Relaxed structures: Fm-3m LaN(100) on Pn-3m SiC2N4(110)

9 cells of LaN(100) on 2 of SiC2N4(110), with [02-1] along [1-11]; the film is strained by +2.5% and −3.4% in the plane and +0.5% along its normal. The learned potential PET-MAD placed the film on the substrate, for up to three pairs of terminations. DFT then relaxed up to 6 Å on each side of the interface, with the rest of the substrate held and the rest of the film rigid, and the same atoms of each slab alone.

The interface (32 C, 81 La, 145 N and 16 Si atoms), relaxed in r2SCAN+rVV10:
274
Lattice="6.6394 9.3895 0 -6.6394 9.3895 0 0 0 56" pbc="T T F"
N 1.834 4.974 7.124
N 1.834 14.364 7.124
C 1.459 5.056 8.241
C 1.459 14.445 8.241
N 1.134 5.14 9.466
N 1.134 14.53 9.466
N -1.976 10.89 10.347
N 4.663 10.89 10.347
C -1.571 2.673 10.463
N -1.087 3.739 10.533
N -1.181 6.465 10.485
C -1.571 12.062 10.463
N -1.087 13.129 10.533
N -1.181 15.854 10.485
Si -0.047 5.148 10.569
Si -0.047 14.538 10.569
C -1.906 7.362 10.7
C 4.733 7.362 10.7
N -2.762 8.237 10.944
N 3.877 8.237 10.944
Si -2.95 9.832 11.098
Si 3.689 9.832 11.098
N -4.212 10.392 11.999
N 2.428 10.392 11.999
N 0.524 5.235 12.16
N 0.524 14.624 12.16
C -4.943 9.843 12.823
C 1.696 9.843 12.823
C 1.457 4.982 12.885
C 1.457 14.372 12.885
N 2.354 4.695 13.631
N -5.674 9.389 13.631
N 0.966 9.389 13.631
N 2.354 14.084 13.631
Si 0 0 14.997
N -0.966 1.366 14.997
C -1.66 2.347 14.997
N -2.354 3.329 14.997
Si -3.32 4.695 14.997
Si 3.32 4.695 14.997
N -2.354 6.061 14.997
N 4.286 6.061 14.997
C -1.66 7.042 14.997
C 4.98 7.042 14.997
N -0.966 8.024 14.997
N 5.673 8.024 14.997
Si 0 9.389 14.997
N -0.966 10.755 14.997
C -1.66 11.737 14.997
N -2.354 12.718 14.997
N 2.354 4.695 16.363
N -5.674 9.389 16.363
N 0.966 9.389 16.363
N 2.354 14.084 16.363
C 1.66 4.695 17.344
C -4.98 9.389 17.344
C 1.66 9.389 17.344
C 1.66 14.084 17.344
N 0.966 4.695 18.326
N -4.286 9.389 18.326
N 2.354 9.389 18.326
N 0.966 14.084 18.326
C -1.66 2.347 19.692
N -0.966 3.329 19.692
Si 0 4.695 19.692
N -0.966 6.061 19.692
C -1.66 7.042 19.692
C 4.98 7.042 19.692
N -2.354 8.024 19.692
N 4.286 8.024 19.692
Si -3.32 9.389 19.692
Si 3.32 9.389 19.692
N -2.354 10.755 19.692
N 4.286 10.755 19.692
C -1.66 11.737 19.692
N -0.966 12.718 19.692
Si 0 14.084 19.692
N -0.966 15.45 19.692
N 2.276 9.367 21.014
N 0.967 4.683 21.055
N -4.302 9.414 21.061
N 0.971 14.075 21.067
C 1.276 9.708 21.582
C -5.194 10.034 21.594
C 1.821 4.712 21.902
C 1.705 14.486 21.942
N 0.573 1.274 22.149
N 0.249 10.023 22.154
N 5.276 8.803 22.631
N 2.657 4.73 22.782
Si -2.244 14.345 22.779
N 2.407 14.853 22.858
C 4.947 7.693 23.001
Si -2.492 5.544 23.18
N 4.602 6.587 23.342
Si 5.995 10.199 23.258
N 4.886 11.469 23.425
Si -0.171 9.924 23.795
C -2.021 3.114 23.978
N -1.713 9.225 24.042
C -1.976 8.036 24.189
C -1.043 12.453 24.339
N -1.782 13.409 24.26
N -2.295 6.888 24.402
N -2.353 4.199 24.453
N -0.269 11.514 24.464
N 0.946 9.068 24.73
N 0.039 0.551 24.811
C 2.209 9.198 24.762
C -5.874 8.895 24.933
N 3.378 9.179 24.945
N -5.204 7.922 25.06
La -1.13 5.31 26.93
La 1.879 7.423 27.049
La -3.302 8.348 27.019
La 4.854 9.515 27.045
La 1.111 2.156 27.073
La -0.354 10.512 27.124
La 2.614 12.66 27.072
La -2.542 13.7 27.052
La 0.42 15.764 27.085
N 1.287 5.105 27.27
N -3.106 11.358 27.328
N -1.578 2.924 27.365
N -3.796 6.011 27.409
N 4.318 7.096 27.379
N -0.935 8.115 27.379
N -0.133 13.439 27.35
N 1.992 10.408 27.462
N -6.051 9.281 27.556
La 1.445 4.862 29.713
N 1.82 7.487 29.738
La -2.976 11.114 29.735
La -0.018 13.204 29.748
N 1.096 2.318 29.799
La -1.474 2.768 29.758
N -1.114 5.393 29.85
La -3.679 5.879 29.784
La 4.417 6.949 29.756
La -0.758 7.957 29.75
N -3.345 8.518 29.828
La -5.893 9.006 29.818
La 2.214 10.078 29.776
N -0.432 10.626 29.802
N 2.574 12.731 29.807
N -2.603 13.755 29.784
N 0.349 15.826 29.803
N 4.739 9.585 29.866
La 1.084 2.265 32.45
N -1.498 2.787 32.45
N 1.453 4.874 32.45
La -1.129 5.395 32.45
N -3.711 5.917 32.45
N 4.404 6.96 32.45
La 1.822 7.482 32.45
N -0.76 8.004 32.45
La -3.342 8.525 32.45
N -5.924 9.047 32.45
La 4.773 9.568 32.45
N 2.191 10.09 32.45
La -0.391 10.612 32.45
N -2.973 11.133 32.45
La 2.559 12.698 32.45
N -0.022 13.22 32.45
La -2.605 13.741 32.45
La 0.346 15.828 32.45
N 1.084 2.265 35.108
La -1.498 2.787 35.108
La 1.453 4.874 35.108
N -1.129 5.395 35.108
La -3.711 5.917 35.108
La 4.404 6.96 35.108
N 1.822 7.482 35.108
La -0.76 8.004 35.108
N -3.342 8.525 35.108
La -5.924 9.047 35.108
N 4.773 9.568 35.108
La 2.191 10.09 35.108
N -0.391 10.612 35.108
La -2.973 11.133 35.108
N 2.559 12.698 35.108
La -0.022 13.22 35.108
N -2.605 13.741 35.108
N 0.346 15.828 35.108
La 1.084 2.265 37.765
N -1.498 2.787 37.765
N 1.453 4.874 37.765
La -1.129 5.395 37.765
N -3.711 5.917 37.765
N 4.404 6.96 37.765
La 1.822 7.482 37.765
N -0.76 8.004 37.765
La -3.342 8.525 37.765
N -5.924 9.047 37.765
La 4.773 9.568 37.765
N 2.191 10.09 37.765
La -0.391 10.612 37.765
N -2.973 11.133 37.765
La 2.559 12.698 37.765
N -0.022 13.22 37.765
La -2.605 13.741 37.765
La 0.346 15.828 37.765
N 1.084 2.265 40.423
La -1.498 2.787 40.423
La 1.453 4.874 40.423
N -1.129 5.395 40.423
La -3.711 5.917 40.423
La 4.404 6.96 40.423
N 1.822 7.482 40.423
La -0.76 8.004 40.423
N -3.342 8.525 40.423
La -5.924 9.047 40.423
N 4.773 9.568 40.423
La 2.191 10.09 40.423
N -0.391 10.612 40.423
La -2.973 11.133 40.423
N 2.559 12.698 40.423
La -0.022 13.22 40.423
N -2.605 13.741 40.423
N 0.346 15.828 40.423
La 1.084 2.265 43.08
N -1.498 2.787 43.08
N 1.453 4.874 43.08
La -1.129 5.395 43.08
N -3.711 5.917 43.08
N 4.404 6.96 43.08
La 1.822 7.482 43.08
N -0.76 8.004 43.08
La -3.342 8.525 43.08
N -5.924 9.047 43.08
La 4.773 9.568 43.08
N 2.191 10.09 43.08
La -0.391 10.612 43.08
N -2.973 11.133 43.08
La 2.559 12.698 43.08
N -0.022 13.22 43.08
La -2.605 13.741 43.08
La 0.346 15.828 43.08
La -1.496 2.787 45.677
La 1.455 4.873 45.677
La -3.709 5.917 45.677
La 4.406 6.96 45.677
La -0.758 8.003 45.677
La -5.922 9.047 45.677
La 2.193 10.09 45.677
La -2.972 11.133 45.677
La -0.021 13.22 45.677
N 1.085 2.268 45.759
N -1.128 5.398 45.759
N 1.823 7.485 45.759
N -3.341 8.528 45.759
N 4.774 9.571 45.759
N -0.391 10.614 45.759
N 2.56 12.701 45.759
N -2.604 13.744 45.759
N 0.347 15.831 45.759
N -1.49 2.78 48.115
N 1.46 4.867 48.115
N -3.704 5.91 48.115
N 4.411 6.953 48.115
N -0.753 7.996 48.115
N -5.917 9.04 48.115
N 2.198 10.083 48.115
N -2.966 11.126 48.115
N -0.015 13.213 48.115
La 1.086 2.265 48.21
La -1.127 5.395 48.21
La 1.823 7.482 48.21
La -3.341 8.525 48.21
La 4.774 9.568 48.21
La -0.39 10.612 48.21
La 2.561 12.698 48.21
La -2.603 13.742 48.21
La 0.348 15.828 48.21

The strained slab of Fm-3m LaN(100) alone (81 La and 81 N atoms), relaxed in r2SCAN+rVV10:
162
Lattice="6.6394 9.3895 0 -6.6394 9.3895 0 0 0 34.56" pbc="T T F"
La 1.166 2.473 6.709
La -1.047 5.603 6.709
La 1.904 7.69 6.709
La -3.26 8.733 6.709
La 4.855 9.776 6.709
La -0.309 10.82 6.709
La 2.642 12.906 6.709
La -2.522 13.949 6.709
La 0.428 16.036 6.709
N -1.274 2.896 6.867
N 1.678 4.982 6.867
N -3.486 6.026 6.867
N 4.629 7.069 6.867
N -0.536 8.112 6.867
N -5.7 9.155 6.867
N 2.416 10.198 6.867
N -2.748 11.242 6.867
N 0.202 13.328 6.867
N 1.199 2.451 9.178
N -1.014 5.581 9.179
N 1.937 7.668 9.178
N -3.227 8.711 9.178
N 4.888 9.754 9.179
N -0.276 10.797 9.178
N 2.675 12.884 9.178
N -2.489 13.927 9.178
N 0.461 16.014 9.178
La -1.384 2.965 9.274
La 1.567 5.052 9.274
La -3.597 6.095 9.274
La 4.518 7.138 9.274
La -0.646 8.182 9.274
La -5.81 9.225 9.274
La 2.305 10.268 9.274
La -2.859 11.312 9.274
La 0.092 13.398 9.274
La 1.208 2.44 11.966
N -1.374 2.962 11.966
N 1.577 5.048 11.966
La -1.005 5.57 11.966
N -3.587 6.091 11.966
N 4.528 7.135 11.966
La 1.946 7.656 11.966
N -0.636 8.178 11.966
La -3.218 8.7 11.966
N -5.8 9.221 11.966
La 4.897 9.743 11.966
N 2.315 10.264 11.966
La -0.267 10.786 11.966
N -2.849 11.308 11.966
La 2.684 12.873 11.966
N 0.102 13.394 11.966
La -2.48 13.916 11.966
La 0.471 16.003 11.966
N 1.208 2.44 14.623
La -1.374 2.962 14.623
La 1.577 5.048 14.623
N -1.005 5.57 14.623
La -3.587 6.091 14.623
La 4.528 7.135 14.623
N 1.946 7.656 14.623
La -0.636 8.178 14.623
N -3.218 8.7 14.623
La -5.8 9.221 14.623
N 4.897 9.743 14.623
La 2.315 10.264 14.623
N -0.267 10.786 14.623
La -2.849 11.308 14.623
N 2.684 12.873 14.623
La 0.102 13.394 14.623
N -2.48 13.916 14.623
N 0.471 16.003 14.623
La 1.208 2.44 17.281
N -1.374 2.962 17.281
N 1.577 5.048 17.281
La -1.005 5.57 17.281
N -3.587 6.091 17.281
N 4.528 7.135 17.281
La 1.946 7.656 17.281
N -0.636 8.178 17.281
La -3.218 8.7 17.281
N -5.8 9.221 17.281
La 4.897 9.743 17.281
N 2.315 10.264 17.281
La -0.267 10.786 17.281
N -2.849 11.308 17.281
La 2.684 12.873 17.281
N 0.102 13.394 17.281
La -2.48 13.916 17.281
La 0.471 16.003 17.281
N 1.208 2.44 19.938
La -1.374 2.962 19.938
La 1.577 5.048 19.938
N -1.005 5.57 19.938
La -3.587 6.091 19.938
La 4.528 7.135 19.938
N 1.946 7.656 19.938
La -0.636 8.178 19.938
N -3.218 8.7 19.938
La -5.8 9.221 19.938
N 4.897 9.743 19.938
La 2.315 10.264 19.938
N -0.267 10.786 19.938
La -2.849 11.308 19.938
N 2.684 12.873 19.938
La 0.102 13.394 19.938
N -2.48 13.916 19.938
N 0.471 16.003 19.938
La 1.208 2.44 22.596
N -1.374 2.962 22.596
N 1.577 5.048 22.596
La -1.005 5.57 22.596
N -3.587 6.091 22.596
N 4.528 7.135 22.596
La 1.946 7.656 22.596
N -0.636 8.178 22.596
La -3.218 8.7 22.596
N -5.8 9.221 22.596
La 4.897 9.743 22.596
N 2.315 10.264 22.596
La -0.267 10.786 22.596
N -2.849 11.308 22.596
La 2.684 12.873 22.596
N 0.102 13.394 22.596
La -2.48 13.916 22.596
La 0.471 16.003 22.596
La -1.372 2.961 25.193
La 1.579 5.048 25.193
La -3.585 6.091 25.193
La 4.53 7.134 25.193
La -0.634 8.178 25.193
La -5.798 9.221 25.193
La 2.317 10.264 25.193
La -2.847 11.307 25.193
La 0.104 13.394 25.193
N 1.209 2.443 25.275
N -1.004 5.572 25.275
N 1.947 7.659 25.275
N -3.217 8.702 25.275
N 4.898 9.746 25.275
N -0.266 10.789 25.275
N 2.685 12.876 25.275
N -2.479 13.919 25.275
N 0.471 16.005 25.275
N -1.366 2.954 27.631
N 1.585 5.041 27.631
N -3.579 6.084 27.631
N 4.535 7.127 27.631
N -0.628 8.171 27.631
N -5.792 9.214 27.631
N 2.322 10.257 27.631
N -2.842 11.301 27.631
N 0.109 13.387 27.631
La 1.21 2.44 27.726
La -1.003 5.57 27.726
La 1.948 7.656 27.726
La -3.216 8.7 27.726
La 4.899 9.743 27.726
La -0.265 10.786 27.726
La 2.685 12.873 27.726
La -2.479 13.916 27.726
La 0.472 16.003 27.726
